Relaxed point defects in RbCsSn2O3 (R-3m)

Each is one defect in a periodic cell, named by the atoms that it adds and removes. Nearby atoms may have rearranged, and its site needn't be the most stable one. Unless it was free, the lattice is the bulk crystal's, which may come from another functional.

One O vacancy (Cs8O23Rb8Sn16, charge +2), loosely relaxed in r2SCAN:
55
Lattice="-6.1405 -10.6356 0 -12.281 0 0 -6.1405 -3.5452 -10.7642" pbc="T T T"
Rb -12.425 -14.176 -10.754
O -13.815 -11.51 -10.762
O -23.019 -11.552 -10.739
O -19.962 -11.588 -10.739
Rb -15.353 -8.862 -10.736
Sn -21.503 -12.539 -9.917
Sn -15.356 -12.396 -9.726
Sn -18.433 -7.095 -9.725
Sn -12.261 -7.099 -9.727
Cs -9.213 -5.329 -8.067
Cs -18.425 -10.628 -8.047
Cs -12.289 -10.622 -8.045
Cs -15.343 -5.394 -7.924
Sn -15.353 -8.861 -6.45
Sn -9.221 -8.894 -6.372
Sn -12.306 -3.54 -6.423
Sn -6.106 -3.536 -6.428
Rb -15.352 -12.418 -5.551
O -16.883 -9.743 -5.408
O -13.83 -9.744 -5.399
O -15.351 -7.09 -5.385
Rb -12.267 -7.092 -5.371
O -9.21 -7.093 -5.386
Rb -6.155 -7.092 -5.397
O -16.873 -4.439 -5.375
O -13.821 -4.44 -5.364
O -10.752 -4.434 -5.425
O -7.665 -4.433 -5.444
O -12.282 -1.773 -5.385
O -6.141 -1.774 -5.385
O -7.671 -9.75 -5.343
O -10.757 -9.75 -5.321
Rb -3.071 -1.766 -5.22
Sn -9.202 -5.292 -4.398
Sn -18.396 -10.643 -4.347
Sn -12.318 -10.647 -4.342
Sn -15.351 -5.32 -4.319
Cs -15.361 -8.788 -2.846
Cs -9.207 -8.856 -2.699
Cs -12.278 -3.553 -2.723
Cs -6.133 -3.56 -2.726
Sn -12.268 -7.086 -1.044
Sn -6.161 -7.082 -1.042
Sn -3.066 -1.785 -1.043
Sn -9.2 -1.636 -0.846
O -10.751 -7.97 -0.008
Rb -15.348 -5.318 -0.038
O -12.284 -5.32 0.001
O -6.139 -5.319 -0.001
O -13.807 -2.665 -0.002
O -4.602 -2.674 -0.002
O -10.737 -2.605 -0.037
O -7.679 -2.631 -0.043
Rb -5.995 -0.004 -0.013
O -3.069 -0.001 -0.001

One O vacancy (Cs8O23Rb8Sn16, charge +1, atomic moments summing to 0.5 μB), loosely relaxed in r2SCAN:
55
Lattice="-6.1405 -10.6356 0 -12.281 0 0 -6.1405 -3.5452 -10.7642" pbc="T T T"
Rb -12.396 -14.179 -10.762
O -23.021 -11.564 -10.751
Rb -21.491 -8.884 -10.754
O -19.955 -6.209 -10.76
O -10.744 -6.212 -10.761
O -19.954 -11.577 -10.748
Sn -21.493 -12.539 -9.858
Sn -15.354 -12.394 -9.724
Sn -18.424 -7.088 -9.726
Sn -12.279 -7.09 -9.728
Cs -18.443 -10.643 -8.06
Cs -12.262 -10.64 -8.059
Cs -9.214 -5.325 -8.056
Cs -15.346 -5.384 -7.964
Sn -15.352 -8.861 -6.455
Sn -9.211 -8.877 -6.397
Sn -12.299 -3.545 -6.42
Sn -6.122 -3.546 -6.421
Rb -15.352 -12.418 -5.502
O -10.747 -9.751 -5.351
O -7.672 -9.751 -5.36
O -16.881 -9.746 -5.409
O -13.825 -9.745 -5.406
O -15.351 -7.091 -5.385
Rb -12.267 -7.092 -5.374
O -9.21 -7.091 -5.385
Rb -6.155 -7.092 -5.395
O -16.878 -4.438 -5.368
O -13.821 -4.437 -5.361
O -10.75 -4.432 -5.408
O -7.675 -4.431 -5.415
O -12.281 -1.774 -5.384
O -6.14 -1.774 -5.385
Rb -3.07 -1.765 -5.27
Sn -9.211 -5.307 -4.37
Sn -18.404 -10.638 -4.349
Sn -12.302 -10.637 -4.35
Sn -15.352 -5.321 -4.315
Cs -15.356 -8.8 -2.805
Cs -9.208 -8.858 -2.714
Cs -12.26 -3.54 -2.709
Cs -6.159 -3.543 -2.71
Sn -12.278 -7.093 -1.044
Sn -6.144 -7.092 -1.042
Sn -3.068 -1.786 -1.044
Sn -9.21 -1.641 -0.91
O -10.745 -7.972 -0.014
O -7.674 -7.971 -0.004
O -12.283 -5.32 0
Rb -9.212 -5.296 -0.018
O -6.14 -5.319 -0.001
O -10.745 -2.613 -0.024
O -7.678 -2.618 -0.027
Rb -6.025 -0.002 -0.007
O -3.07 0 -0.002

One Sn vacancy (Cs8O24Rb8Sn15, charge -2), loosely relaxed in r2SCAN:
55
Lattice="-6.1405 -10.6356 0 -12.281 0 0 -6.1405 -3.5452 -10.7642" pbc="T T T"
Rb -9.222 -8.857 -10.752
Rb -12.284 -3.553 -10.763
O -19.957 -11.53 -10.739
O -16.888 -11.524 -10.729
O -18.416 -8.861 -10.726
Rb -15.346 -8.858 -10.749
O -12.279 -8.897 -10.556
O -13.842 -6.196 -10.59
O -10.718 -6.194 -10.591
Sn -15.329 -12.426 -9.753
Sn -21.514 -12.417 -9.746
Sn -18.431 -7.062 -9.747
Sn -12.279 -7.082 -9.598
Cs -18.417 -10.634 -8.041
Cs -12.291 -10.805 -7.917
Cs -15.481 -5.243 -7.921
Cs -9.081 -5.233 -7.929
Sn -15.378 -8.88 -6.459
Sn -9.184 -8.881 -6.468
Sn -12.283 -3.509 -6.46
O -10.746 -9.686 -5.46
O -9.267 -7.123 -5.464
Rb -6.143 -6.763 -5.529
O -10.796 -4.447 -5.453
Rb -8.924 -1.937 -5.5
Rb -3.357 -1.935 -5.52
O -18.423 -12.4 -5.375
O -16.895 -9.75 -5.383
O -13.828 -9.698 -5.443
O -7.677 -9.749 -5.375
O -15.296 -7.13 -5.438
Rb -12.283 -7.089 -5.45
O -13.755 -4.456 -5.44
O -12.279 -12.187 -5.156
O -16.698 -4.542 -5.208
O -7.866 -4.545 -5.181
Sn -18.425 -10.631 -4.36
Sn -12.278 -10.452 -4.267
Sn -15.209 -5.398 -4.281
Sn -9.365 -5.407 -4.278
Cs -6.138 -3.558 -3.122
Cs -15.365 -8.868 -2.754
Cs -9.201 -8.863 -2.761
Cs -12.282 -3.535 -2.759
Sn -12.281 -7.087 -1.025
Sn -6.141 -7.006 -0.998
Sn -9.148 -1.811 -1.001
Sn -3.139 -1.813 -1.019
Rb -18.424 -10.637 -0.309
O -9.198 -10.631 -0.056
O -7.677 -7.997 -0.054
O -13.802 -2.647 -0.059
O -15.371 -10.633 -0.031
O -16.893 -8.001 -0.046
O -10.762 -2.647 -0.036

One Sn vacancy (Cs8O24Rb8Sn15, charge -1, atomic moments summing to 0.7 μB), loosely relaxed in r2SCAN:
55
Lattice="-6.1405 -10.6356 0 -12.281 0 0 -6.1405 -3.5452 -10.7642" pbc="T T T"
O -19.959 -11.522 -10.761
O -16.893 -11.52 -10.751
O -18.422 -8.865 -10.754
Rb -15.342 -8.858 -10.743
Rb -9.224 -8.855 -10.736
Rb -12.281 -3.557 -10.749
O -13.84 -6.196 -10.583
O -10.716 -6.195 -10.578
O -12.278 -8.9 -10.547
Sn -21.506 -12.419 -9.761
Sn -15.34 -12.42 -9.763
Sn -18.423 -7.07 -9.769
Sn -12.28 -7.084 -9.592
Cs -18.426 -10.632 -8.062
Cs -12.284 -10.82 -7.935
Cs -15.498 -5.232 -7.937
Cs -9.06 -5.227 -7.939
Sn -15.382 -8.875 -6.451
Sn -9.186 -8.877 -6.461
Sn -12.286 -3.506 -6.451
O -13.828 -9.702 -5.453
O -10.746 -9.691 -5.457
Rb -12.279 -7.089 -5.481
O -9.264 -7.123 -5.453
Rb -6.145 -6.769 -5.517
O -10.795 -4.445 -5.459
Rb -8.927 -1.938 -5.499
Rb -3.349 -1.929 -5.508
O -18.431 -12.399 -5.386
O -7.682 -9.75 -5.381
O -16.9 -9.745 -5.396
O -15.295 -7.128 -5.436
O -13.757 -4.458 -5.439
O -16.698 -4.539 -5.162
O -7.86 -4.545 -5.155
O -12.274 -12.195 -5.137
Sn -18.427 -10.63 -4.377
Sn -12.281 -10.444 -4.29
Sn -15.192 -5.409 -4.289
Sn -9.374 -5.41 -4.293
Cs -6.144 -3.555 -3.075
Cs -15.384 -8.876 -2.74
Cs -9.183 -8.874 -2.747
Cs -12.284 -3.511 -2.745
Sn -12.283 -7.089 -1.037
Sn -6.142 -7.006 -0.986
Sn -9.139 -1.812 -0.998
Sn -3.142 -1.812 -1.006
Rb -18.423 -10.637 -0.311
O -13.801 -2.646 -0.059
O -10.758 -2.646 -0.051
O -15.37 -10.636 -0.037
O -9.197 -10.632 -0.049
O -16.895 -8.005 -0.043
O -7.676 -7.999 -0.049

One interstitial O atom (Cs8O25Rb8Sn16, charge -2), loosely relaxed in r2SCAN:
57
Lattice="-6.1405 -10.6356 0 -12.281 0 0 -6.1405 -3.5452 -10.7642" pbc="T T T"
O -13.809 -6.184 -10.715
O -10.725 -6.184 -10.743
Rb -12.239 -3.541 -10.69
O -9.174 -3.544 -10.728
O -10.642 -11.56 -10.43
Sn -15.275 -12.354 -9.784
Sn -18.38 -7.071 -9.808
Sn -12.261 -7.138 -9.761
Sn -21.359 -12.452 -9.618
Cs -12.256 -10.627 -8.209
Cs -18.355 -10.565 -8.095
Cs -15.35 -5.354 -8.093
Cs -9.177 -5.298 -7.998
Sn -12.303 -3.481 -6.566
Sn -15.315 -8.852 -6.389
Sn -9.16 -8.79 -6.43
Sn -6.133 -3.577 -6.408
O -10.785 -4.402 -5.674
Rb -21.467 -12.388 -5.509
O -12.273 -12.367 -5.499
O -10.759 -9.703 -5.514
O -13.837 -4.395 -5.487
O -18.4 -12.377 -5.414
O -19.959 -9.777 -5.405
O -16.881 -9.716 -5.382
O -15.334 -7.065 -5.378
Rb -12.19 -6.991 -5.359
O -13.838 -9.723 -5.269
O -9.169 -7.083 -5.301
O -7.65 -4.4 -5.31
O -4.584 -4.389 -5.329
Rb -9.215 -1.85 -5.337
Rb -6.141 -7.053 -5.118
Sn -18.41 -10.627 -4.362
Sn -12.225 -10.626 -4.403
Sn -15.293 -5.281 -4.363
Sn -9.089 -5.352 -4.128
Cs -12.234 -3.537 -2.806
Cs -9.202 -8.869 -2.72
O -7.638 -6.188 -2.721
Cs -6.102 -3.502 -2.712
Cs -15.342 -8.837 -2.602
Sn -6.226 -7.002 -1.337
Sn -12.248 -7.096 -1.071
Sn -9.146 -1.751 -1.069
Sn -3.053 -1.757 -1.03
Rb -9.16 -5.321 -0.32
O -7.669 -7.951 -0.158
Rb -18.341 -10.501 -0.093
Rb -15.395 -5.41 -0.078
O -12.255 -5.308 -0.062
O -6.132 -5.289 -0.14
O -13.793 -2.673 -0.058
O -10.746 -2.629 -0.134
O -13.763 -7.97 -0.027
O -10.737 -7.983 0
O -9.162 -0.014 -0.005

One interstitial O atom (Cs8O25Rb8Sn16, charge -1, atomic moments summing to 0.7 μB), loosely relaxed in r2SCAN:
57
Lattice="-6.1405 -10.6356 0 -12.281 0 0 -6.1405 -3.5452 -10.7642" pbc="T T T"
O -16.901 -11.539 -10.758
Rb -18.399 -14.162 -10.725
O -10.742 -11.492 -10.721
O -10.729 -6.176 -10.739
O -13.805 -6.146 -10.717
O -9.178 -3.539 -10.723
Sn -15.305 -12.361 -9.76
Sn -18.384 -7.071 -9.774
Sn -21.478 -12.381 -9.745
Sn -12.269 -7.106 -9.748
Cs -12.26 -10.619 -8.171
Cs -18.38 -10.603 -8.099
Cs -15.333 -5.317 -8.094
Cs -9.171 -5.305 -8.025
Sn -15.311 -8.852 -6.418
Sn -9.152 -8.82 -6.443
Sn -6.122 -3.57 -6.428
Sn -12.222 -3.535 -6.448
Rb -21.453 -12.399 -5.477
O -12.268 -12.377 -5.495
O -10.746 -9.717 -5.509
O -18.369 -12.405 -5.382
O -19.949 -9.8 -5.413
O -16.873 -9.729 -5.41
O -15.328 -7.066 -5.401
Rb -12.207 -7.055 -5.352
O -16.832 -4.38 -5.378
O -13.789 -4.416 -5.436
O -10.707 -4.439 -5.44
O -13.821 -9.726 -5.308
O -9.163 -7.088 -5.346
O -7.644 -4.412 -5.343
Rb -9.173 -1.808 -5.338
Rb -6.121 -7.066 -5.158
Sn -18.392 -10.628 -4.364
Sn -12.221 -10.633 -4.407
Sn -15.3 -5.294 -4.365
Sn -9.085 -5.364 -4.216
Cs -9.189 -8.865 -2.717
Cs -15.342 -8.837 -2.691
O -7.641 -6.189 -2.72
Cs -12.237 -3.537 -2.739
Cs -6.099 -3.511 -2.712
Sn -6.206 -7.015 -1.215
Sn -12.257 -7.083 -1.065
Sn -9.166 -1.745 -1.063
Sn -3.058 -1.75 -1.024
Rb -9.168 -5.313 -0.279
Rb -18.398 -10.571 -0.091
O -7.666 -7.956 -0.102
Rb -15.366 -5.323 -0.082
O -6.132 -5.288 -0.09
O -10.74 -2.63 -0.091
O -15.352 -10.608 -0.038
O -13.808 -7.953 -0.049
O -12.26 -5.308 -0.035
O -13.795 -2.664 -0.036

One interstitial Cs atom (Cs9O24Rb8Sn16, charge +1), loosely relaxed in r2SCAN:
57
Lattice="-6.1405 -10.6356 0 -12.281 0 0 -6.1405 -3.5452 -10.7642" pbc="T T T"
O -21.627 -14.158 -10.744
O -13.829 -6.159 -10.715
O -10.741 -6.165 -10.732
Rb -12.283 -3.587 -10.698
Rb -6.143 -3.656 -10.518
O -13.87 -11.372 -10.076
O -10.705 -11.375 -10.121
Sn -18.423 -7.187 -10.055
Sn -12.284 -7.211 -9.829
Sn -21.36 -12.476 -9.565
Sn -15.499 -12.491 -9.573
Cs -18.419 -10.693 -8.199
Cs -15.362 -5.36 -8.134
Cs -9.205 -5.364 -8.145
Cs -12.274 -10.502 -7.779
Rb -18.42 -7.459 -6.708
Sn -12.276 -3.51 -6.577
Sn -9.279 -8.787 -6.353
Sn -15.268 -8.771 -6.337
Sn -6.137 -3.453 -6.302
O -19.92 -9.733 -5.57
O -16.915 -9.735 -5.59
O -13.82 -4.477 -5.613
O -10.731 -4.466 -5.601
O -18.423 -12.41 -5.465
Rb -15.355 -12.336 -5.416
Rb -9.2 -12.334 -5.41
O -8.902 -7.016 -5.356
O -12.288 -12.255 -5.348
O -15.663 -7.012 -5.321
Rb -12.274 -7.019 -5.298
O -7.655 -4.28 -5.188
O -4.616 -4.27 -5.187
O -13.845 -9.574 -5.093
O -10.721 -9.575 -5.121
Sn -18.412 -10.599 -4.477
Sn -15.263 -5.217 -4.373
Sn -9.286 -5.235 -4.381
Sn -12.277 -10.541 -4.172
Cs -6.127 -6.501 -3.74
Cs -12.27 -3.462 -2.856
Cs -15.446 -8.854 -2.591
Cs -9.129 -8.854 -2.611
Cs -6.149 -3.151 -2.62
Sn -12.285 -7.239 -1.166
Sn -9.176 -1.715 -1.083
Sn -3.105 -1.725 -1.096
Sn -6.163 -7.391 -0.539
O -12.286 -5.352 -0.383
O -6.154 -5.315 -0.37
O -13.814 -2.675 -0.213
O -10.752 -2.684 -0.226
Rb -15.352 -5.354 -0.117
Rb -9.22 -5.35 -0.105
O -9.081 -10.61 -0.011
O -13.842 -7.997 -0.036
O -10.717 -7.986 -0.045

One interstitial Rb atom (Cs8O24Rb9Sn16, charge +1), loosely relaxed in r2SCAN:
57
Lattice="-6.1405 -10.6356 0 -12.281 0 0 -6.1405 -3.5452 -10.7642" pbc="T T T"
O -21.617 -14.152 -10.744
O -13.825 -6.134 -10.689
O -10.738 -6.141 -10.707
Rb -12.28 -3.56 -10.698
Rb -6.142 -3.608 -10.568
O -13.839 -11.397 -10.215
O -10.725 -11.39 -10.244
Sn -18.422 -7.158 -10.012
Sn -12.28 -7.161 -9.778
Sn -21.39 -12.452 -9.592
Sn -15.465 -12.466 -9.599
Cs -18.419 -10.705 -8.19
Cs -15.375 -5.343 -8.119
Cs -9.192 -5.347 -8.13
Cs -12.276 -10.538 -7.838
Rb -18.419 -7.457 -6.618
Sn -12.282 -3.536 -6.546
Sn -9.272 -8.801 -6.358
Sn -15.277 -8.787 -6.345
Sn -6.14 -3.482 -6.291
O -19.927 -9.777 -5.584
O -16.91 -9.782 -5.611
O -13.83 -4.505 -5.58
O -10.729 -4.496 -5.582
Rb -15.356 -12.361 -5.406
Rb -9.202 -12.36 -5.399
O -12.288 -12.276 -5.36
O -12.285 -1.808 -5.427
O -15.696 -7.049 -5.292
Rb -12.276 -7.045 -5.308
O -8.875 -7.05 -5.321
O -7.645 -4.313 -5.163
O -4.634 -4.308 -5.16
O -13.843 -9.598 -5.123
O -10.724 -9.598 -5.148
Sn -18.412 -10.612 -4.476
Sn -9.281 -5.264 -4.36
Sn -15.279 -5.255 -4.348
Sn -12.278 -10.559 -4.194
Rb -6.136 -6.396 -3.804
Cs -12.273 -3.479 -2.819
Cs -15.434 -8.858 -2.598
Cs -9.133 -8.858 -2.616
Cs -6.147 -3.185 -2.594
Sn -12.282 -7.207 -1.149
Sn -9.173 -1.714 -1.069
Sn -3.104 -1.722 -1.084
Sn -6.154 -7.3 -0.655
O -12.287 -5.341 -0.317
O -6.152 -5.263 -0.298
O -13.812 -2.659 -0.184
O -10.747 -2.67 -0.193
Rb -15.35 -5.334 -0.093
Rb -9.217 -5.331 -0.082
O -9.093 -10.604 -0.01
O -13.839 -7.991 -0.035
O -10.717 -7.978 -0.041

One interstitial Sn atom (Cs8O24Rb8Sn17, charge +2), loosely relaxed in r2SCAN:
57
Lattice="-6.1405 -10.6356 0 -12.281 0 0 -6.1405 -3.5452 -10.7642" pbc="T T T"
O -18.428 -8.824 -10.762
O -21.585 -14.104 -10.708
O -15.249 -14.087 -10.67
Rb -18.427 -14.048 -10.684
Rb -15.396 -8.738 -10.69
Rb -9.177 -8.735 -10.639
O -13.856 -6.108 -10.569
O -10.731 -6.069 -10.54
O -12.262 -8.754 -10.255
Sn -18.415 -6.936 -9.955
Sn -21.537 -12.267 -9.825
Sn -15.303 -12.236 -9.816
Sn -12.295 -6.866 -9.447
Cs -18.429 -10.853 -8.22
Cs -15.447 -5.22 -8.098
Cs -9.16 -5.208 -8.069
Cs -12.266 -10.812 -7.972
Rb -18.324 -7.688 -6.687
Sn -15.24 -8.965 -6.492
Sn -9.283 -8.879 -6.468
Sn -12.33 -3.579 -6.418
Sn -6.206 -3.718 -5.978
O -16.849 -9.887 -5.606
O -19.95 -9.835 -5.631
O -15.373 -7.161 -5.463
Rb -12.3 -7.166 -5.538
O -13.791 -9.858 -5.368
O -10.747 -9.818 -5.388
O -9.171 -7.113 -5.38
O -10.719 -4.464 -5.438
O -13.972 -4.431 -5.442
O -12.296 -1.833 -5.358
Rb -3.045 -1.756 -5.275
Rb -9.263 -1.791 -5.193
O -6.096 -1.897 -5.139
O -4.882 -4.811 -4.712
O -7.549 -4.671 -4.595
Sn -18.424 -10.597 -4.486
Sn -12.256 -10.613 -4.258
Sn -15.184 -5.547 -4.232
Sn -9.51 -5.507 -4.169
Sn -6.272 -6.269 -3.913
Cs -12.361 -3.46 -2.764
Cs -15.393 -8.905 -2.741
Cs -9.165 -8.899 -2.728
Cs -6.112 -3.139 -2.285
Sn -12.287 -7.007 -1.127
Sn -9.123 -1.656 -1.026
Sn -3.158 -1.635 -0.985
Sn -6.131 -6.697 -0.833
Rb -18.424 -10.499 -0.356
O -10.767 -2.594 -0.301
O -16.897 -7.863 -0.223
O -7.664 -7.843 -0.223
O -13.826 -2.6 -0.233
O -13.818 -7.953 -0.105
O -10.747 -7.944 -0.111

One interstitial Sn atom (Cs8O24Rb8Sn17, charge +1, atomic moments summing to 0.5 μB), loosely relaxed in r2SCAN:
57
Lattice="-6.1405 -10.6356 0 -12.281 0 0 -6.1405 -3.5452 -10.7642" pbc="T T T"
O -21.513 -14.115 -10.724
Rb -18.364 -14.085 -10.723
O -10.715 -11.476 -10.579
Rb -9.116 -8.779 -10.632
O -13.804 -6.133 -10.587
O -10.711 -6.106 -10.639
O -12.239 -8.793 -10.273
Sn -18.377 -7.065 -9.927
Sn -15.245 -12.293 -9.835
Sn -21.391 -12.375 -9.653
Sn -12.236 -6.901 -9.478
Cs -18.347 -10.747 -8.168
Cs -15.403 -5.33 -8.077
Cs -9.184 -5.178 -8.092
Cs -12.263 -10.811 -7.907
Sn -15.255 -8.941 -6.45
Sn -9.294 -8.879 -6.515
Rb -18.375 -7.456 -6.47
Sn -12.457 -3.564 -6.422
Sn -6.087 -3.723 -6.048
O -16.899 -9.826 -5.6
O -19.968 -9.734 -5.557
O -9.284 -7.062 -5.566
O -15.347 -7.135 -5.454
O -7.911 -4.319 -5.479
O -18.506 -12.406 -5.414
O -10.774 -9.777 -5.394
Rb -12.299 -7.13 -5.433
O -10.932 -4.484 -5.401
O -14.147 -4.326 -5.407
Rb -9.21 -12.332 -5.345
O -13.834 -9.865 -5.303
Rb -9.29 -1.802 -5.328
O -6.074 -1.888 -5.145
Sn -18.442 -10.569 -4.462
O -5.105 -4.992 -4.547
Sn -9.328 -5.371 -4.404
Sn -12.256 -10.636 -4.251
Sn -15.302 -5.528 -4.193
Sn -6.356 -6.481 -3.527
Cs -9.179 -8.823 -2.782
Cs -12.314 -3.463 -2.775
Cs -15.388 -8.924 -2.673
Cs -6.136 -3.182 -2.364
Sn -12.26 -7.097 -1.14
Sn -9.111 -1.692 -1.003
Sn -3.081 -1.702 -1.041
Sn -5.967 -6.826 -0.74
Rb -18.369 -10.559 -0.176
O -7.611 -7.877 -0.227
O -12.254 -5.261 -0.228
O -10.726 -2.596 -0.162
O -9.134 -10.537 -0.062
O -10.691 -7.904 -0.051
Rb -9.17 -5.24 -0.125
O -13.781 -2.566 -0.088
O -13.776 -7.935 -0.01

O in place of one Cs atom (Cs7O25Rb8Sn16, charge +1), loosely relaxed in r2SCAN:
56
Lattice="-6.1405 -10.6356 0 -12.281 0 0 -6.1405 -3.5452 -10.7642" pbc="T T T"
O -16.871 -11.63 -10.651
O -18.453 -9.011 -10.702
O -13.77 -11.626 -10.629
Rb -15.295 -9.063 -10.573
O -12.091 -9.087 -10.577
O -10.607 -6.329 -10.562
O -9.169 -3.66 -10.649
Sn -21.454 -12.841 -10.13
Sn -18.411 -7.211 -9.748
Sn -12.207 -7.242 -9.737
Sn -15.325 -12.516 -9.605
Cs -15.312 -5.404 -8.065
Cs -9.169 -5.28 -8.072
Cs -18.541 -10.628 -8.038
Cs -12.087 -10.625 -8.027
Sn -15.336 -8.784 -6.473
Sn -12.291 -3.425 -6.396
Sn -6.075 -3.379 -6.401
Sn -9.175 -8.445 -5.942
O -16.791 -4.345 -5.568
Rb -15.306 -12.229 -5.469
O -12.155 -12.221 -5.451
O -15.335 -6.993 -5.456
O -18.47 -12.288 -5.383
O -16.88 -9.661 -5.419
O -13.78 -9.649 -5.432
O -13.802 -4.332 -5.387
O -7.621 -4.298 -5.39
O -10.77 -4.349 -5.307
O -10.691 -9.556 -5.209
O -7.673 -9.587 -5.214
Rb -12.307 -6.972 -5.205
Rb -9.224 -12.292 -5.086
Rb -6.094 -6.907 -5.096
O -9.153 -6.788 -4.387
Sn -15.379 -5.208 -4.393
Sn -18.357 -10.54 -4.302
Sn -12.296 -10.538 -4.299
Sn -9.144 -4.811 -4.295
Cs -15.315 -8.717 -2.876
O -9.3 -3.437 -2.793
Cs -12.401 -3.573 -2.692
Cs -9.172 -9.002 -2.438
Sn -9.131 -2.276 -1.125
Sn -12.21 -7.221 -1.008
Sn -6.148 -7.192 -1
Sn -3.08 -1.882 -0.98
O -9.126 -0.31 -0.915
Rb -15.346 -5.449 -0.257
Rb -6.084 -0.198 -0.229
O -16.821 -8.208 -0.146
O -13.805 -8.152 -0.071
O -7.573 -2.882 -0.129
O -10.723 -2.822 -0.106
Rb -12.289 -0.132 -0.119
O -13.765 -2.775 -0.028

O in place of one Cs atom (Cs7O25Rb8Sn16, charge -1), relaxed in r2SCAN:
56
Lattice="-6.1405 -10.6356 0 -12.281 0 0 -6.1405 -3.5452 -10.7642" pbc="T T T"
O -10.638 -6.147 -10.656
O -19.902 -11.488 -10.583
O -12.21 -8.875 -10.636
O -13.792 -6.118 -10.648
Sn -15.301 -12.399 -9.774
Sn -18.386 -7.049 -9.781
Sn -21.491 -12.407 -9.686
Sn -12.229 -7.05 -9.719
Cs -9.13 -5.277 -8.236
Cs -18.315 -10.577 -8.092
Cs -12.274 -10.608 -8.084
Cs -15.327 -5.321 -8.081
Sn -9.158 -8.895 -6.479
Sn -12.288 -3.47 -6.48
Sn -15.287 -8.826 -6.348
Sn -6.14 -3.535 -6.281
O -8.949 -7.021 -5.599
O -10.589 -4.329 -5.644
O -12.133 -12.287 -5.515
O -19.884 -9.739 -5.451
O -16.735 -4.388 -5.52
O -18.314 -12.384 -5.376
O -16.817 -9.707 -5.281
O -13.748 -9.707 -5.312
O -10.671 -9.611 -5.292
O -15.27 -7.056 -5.3
O -13.689 -4.417 -5.319
Rb -15.265 -12.338 -5.23
Rb -12.236 -7.053 -5.186
Rb -18.308 -7.049 -5.231
Rb -3.036 -1.755 -5.238
O -7.532 -4.31 -4.924
Sn -9.196 -5.31 -4.615
Sn -18.399 -10.615 -4.335
Sn -12.193 -10.626 -4.309
Sn -15.309 -5.237 -4.317
O -9.86 -5.687 -2.862
Cs -9.176 -8.683 -2.693
Cs -12.112 -3.611 -2.702
Cs -15.303 -8.827 -2.642
Sn -3.072 -1.774 -1.114
Sn -12.289 -7.097 -1.007
Sn -6.087 -7.006 -1.034
Sn -9.114 -1.758 -1.046
Rb -9.143 -5.279 -0.205
Rb -18.377 -10.609 -0.147
Rb -12.231 -10.636 -0.097
O -9.14 -10.602 -0.1
Rb -15.328 -5.274 -0.07
O -13.75 -2.634 -0.122
O -15.303 -10.589 -0.041
O -10.704 -7.958 -0.024
O -7.603 -7.963 -0.004
O -16.819 -7.937 -0.032
O -12.223 -5.304 -0.003
O -10.696 -2.609 -0.019

O in place of one Cs atom (Cs7O25Rb8Sn16, charge -3), loosely relaxed in r2SCAN:
56
Lattice="-6.1405 -10.6356 0 -12.281 0 0 -6.1405 -3.5452 -10.7642" pbc="T T T"
O -22.99 -11.492 -10.761
O -19.907 -11.506 -10.756
O -16.85 -11.507 -10.759
O -18.417 -8.872 -10.705
Rb -9.202 -8.834 -10.674
O -7.661 -6.195 -10.724
O -12.227 -8.927 -10.618
O -10.69 -6.157 -10.573
O -15.322 -3.445 -10.399
Sn -15.301 -12.449 -9.797
Sn -18.332 -7.042 -9.764
Sn -12.311 -7.09 -9.725
Sn -21.458 -12.282 -9.579
Cs -15.329 -5.324 -8.167
Cs -18.307 -10.645 -8.054
Cs -12.313 -10.647 -8.056
Cs -9.165 -5.322 -7.936
Sn -9.177 -9.003 -6.517
Sn -12.189 -3.6 -6.364
Sn -6.157 -3.57 -6.378
Sn -15.292 -8.862 -6.32
O -9.154 -7.198 -5.708
O -12.205 -12.354 -5.512
O -16.813 -4.472 -5.513
O -19.905 -9.793 -5.357
O -16.852 -9.781 -5.351
O -13.787 -4.467 -5.401
Rb -15.33 -1.82 -5.41
O -12.272 -1.789 -5.387
O -10.714 -9.767 -5.324
O -13.777 -9.75 -5.259
Rb -12.105 -7.096 -5.273
O -7.686 -4.376 -5.306
O -15.345 -7.139 -5.227
Rb -6.235 -7.039 -5.23
O -10.721 -4.45 -5.228
Rb -9.138 -1.823 -5.052
Sn -18.386 -10.669 -4.326
Sn -12.219 -10.711 -4.298
Sn -15.359 -5.291 -4.335
Sn -9.128 -5.159 -4.039
Cs -9.162 -8.837 -2.783
Cs -12.308 -3.559 -2.678
O -9.32 -3.549 -2.68
Cs -15.308 -8.902 -2.563
Sn -9.122 -1.947 -1.317
Sn -12.249 -7.074 -1.016
Sn -6.082 -7.042 -1.04
Sn -3.098 -1.832 -1.025
Rb -9.147 -5.286 -0.298
O -9.194 -10.603 -0.169
O -10.739 -2.654 -0.161
Rb -18.252 -10.649 -0.092
O -7.633 -7.997 -0.062
Rb -6.246 -0.059 -0.105
O -7.708 -2.729 -0.014
